Relaxed structures from a DFT study of adsorbed atomic H on the (111) surface of Pt (Fm-3m); unreconstructed, with the B step (close-packed, with a triangular microfacet), on the vicinal (332) surface with terraces 12.8 Å wide, one H per 8.3 Å of step

They can include metastable forms, forms that only their symmetry keeps from distorting, and reference structures, such as a clean host or a free molecule. Many lattices were held, and may come from another functional.

A slab (1 H and 81 Pt atoms), relaxed in PBEsol with the first 39 atoms held:
82
Lattice="8.3082 0 0 0 12.9896 0 0 0 24.9" pbc="T T F"
Pt 1.385 8.266 5.522
Pt 4.154 8.266 5.522
Pt 6.923 8.266 5.522
Pt 0 10.628 5.94
Pt 2.769 10.628 5.94
Pt 5.539 10.628 5.94
Pt 1.385 0 6.357
Pt 4.154 0 6.357
Pt 6.923 0 6.357
Pt 0 2.362 6.775
Pt 2.769 2.362 6.775
Pt 5.539 2.362 6.775
Pt 1.385 4.723 7.192
Pt 4.154 4.723 7.192
Pt 6.923 4.723 7.192
Pt 0 7.085 7.61
Pt 2.769 7.085 7.61
Pt 5.539 7.085 7.61
Pt 1.385 9.447 8.027
Pt 4.154 9.447 8.027
Pt 6.923 9.447 8.027
Pt 0 11.809 8.445
Pt 2.769 11.809 8.445
Pt 5.539 11.809 8.445
Pt 1.385 1.181 8.862
Pt 4.154 1.181 8.862
Pt 6.923 1.181 8.862
Pt 0 3.543 9.28
Pt 2.769 3.543 9.28
Pt 5.539 3.543 9.28
Pt 1.385 5.904 9.697
Pt 4.154 5.904 9.697
Pt 6.923 5.904 9.697
Pt 0 8.266 10.115
Pt 2.769 8.266 10.115
Pt 5.539 8.266 10.115
Pt 1.385 10.628 10.533
Pt 4.154 10.628 10.533
Pt 6.923 10.628 10.533
Pt 0 0.021 10.918
Pt 2.769 0.023 10.919
Pt 5.539 0.021 10.918
Pt 1.383 2.418 11.338
Pt 4.156 2.418 11.338
Pt 6.923 2.42 11.344
Pt 0.002 4.814 11.781
Pt 2.769 4.81 11.781
Pt 5.537 4.814 11.781
Pt 1.384 7.115 12.258
Pt 4.155 7.115 12.258
Pt 6.923 7.116 12.257
Pt 0 9.461 12.601
Pt 2.769 9.46 12.602
Pt 5.539 9.461 12.601
Pt 1.386 11.826 12.977
Pt 4.153 11.826 12.977
Pt 6.923 11.824 12.977
Pt 0.001 1.198 13.375
Pt 2.769 1.203 13.371
Pt 5.538 1.198 13.375
Pt 1.382 3.604 13.776
Pt 4.157 3.604 13.776
Pt 6.923 3.599 13.759
Pt 2.769 6.047 14.443
Pt 0.002 6.062 14.461
Pt 5.537 6.062 14.461
Pt 1.385 8.376 14.766
Pt 4.154 8.376 14.766
Pt 6.923 8.378 14.762
Pt 0.003 10.672 15.113
Pt 2.769 10.668 15.113
Pt 5.536 10.672 15.113
Pt 1.384 12.965 15.499
Pt 4.154 12.965 15.499
Pt 6.923 12.96 15.497
Pt -0.001 2.247 15.893
Pt 2.769 2.25 15.874
Pt 5.539 2.247 15.893
Pt 6.923 4.523 16.198
Pt 1.353 4.549 16.266
Pt 4.185 4.549 16.266
H 2.769 4.721 17.27

A slab (1 H and 81 Pt atoms), relaxed in PBEsol with the first 39 atoms held:
82
Lattice="8.3082 0 0 0 12.9896 0 0 0 24.9" pbc="T T F"
Pt 1.385 8.266 5.522
Pt 4.154 8.266 5.522
Pt 6.923 8.266 5.522
Pt 0 10.628 5.94
Pt 2.769 10.628 5.94
Pt 5.539 10.628 5.94
Pt 1.385 0 6.357
Pt 4.154 0 6.357
Pt 6.923 0 6.357
Pt 0 2.362 6.775
Pt 2.769 2.362 6.775
Pt 5.539 2.362 6.775
Pt 1.385 4.723 7.192
Pt 4.154 4.723 7.192
Pt 6.923 4.723 7.192
Pt 0 7.085 7.61
Pt 2.769 7.085 7.61
Pt 5.539 7.085 7.61
Pt 1.385 9.447 8.027
Pt 4.154 9.447 8.027
Pt 6.923 9.447 8.027
Pt 0 11.809 8.445
Pt 2.769 11.809 8.445
Pt 5.539 11.809 8.445
Pt 1.385 1.181 8.862
Pt 4.154 1.181 8.862
Pt 6.923 1.181 8.862
Pt 0 3.543 9.28
Pt 2.769 3.543 9.28
Pt 5.539 3.543 9.28
Pt 1.385 5.904 9.697
Pt 4.154 5.904 9.697
Pt 6.923 5.904 9.697
Pt 0 8.266 10.115
Pt 2.769 8.266 10.115
Pt 5.539 8.266 10.115
Pt 1.385 10.628 10.533
Pt 4.154 10.628 10.533
Pt 6.923 10.628 10.533
Pt 2.771 0.027 10.92
Pt 5.539 0.026 10.918
Pt 8.307 0.027 10.92
Pt 1.385 2.415 11.322
Pt 4.155 2.431 11.348
Pt 6.922 2.431 11.348
Pt 0.007 4.81 11.79
Pt 2.762 4.81 11.79
Pt 5.539 4.821 11.784
Pt 1.385 7.116 12.264
Pt 4.154 7.117 12.263
Pt 6.924 7.117 12.263
Pt 0 9.464 12.602
Pt 2.77 9.464 12.602
Pt 5.539 9.464 12.605
Pt 1.385 11.835 12.976
Pt 4.152 11.833 12.975
Pt 6.925 11.833 12.975
Pt 0.005 1.223 13.368
Pt 2.764 1.223 13.368
Pt 5.539 1.208 13.372
Pt 1.385 3.635 13.805
Pt 4.156 3.62 13.778
Pt 6.921 3.62 13.778
Pt 0.008 6.072 14.474
Pt 2.761 6.072 14.474
Pt 5.539 6.085 14.473
Pt 1.385 8.395 14.769
Pt 4.153 8.395 14.77
Pt 6.925 8.395 14.77
Pt 0.001 10.691 15.111
Pt 2.768 10.691 15.111
Pt 5.539 10.699 15.112
Pt 1.385 0.001 15.494
Pt 4.15 0.005 15.49
Pt 6.928 0.005 15.49
Pt 0.007 2.286 15.885
Pt 2.763 2.286 15.885
Pt 5.539 2.277 15.89
Pt 4.159 4.557 16.224
Pt 6.918 4.557 16.224
Pt 1.385 4.576 16.299
H 1.385 4.929 17.828
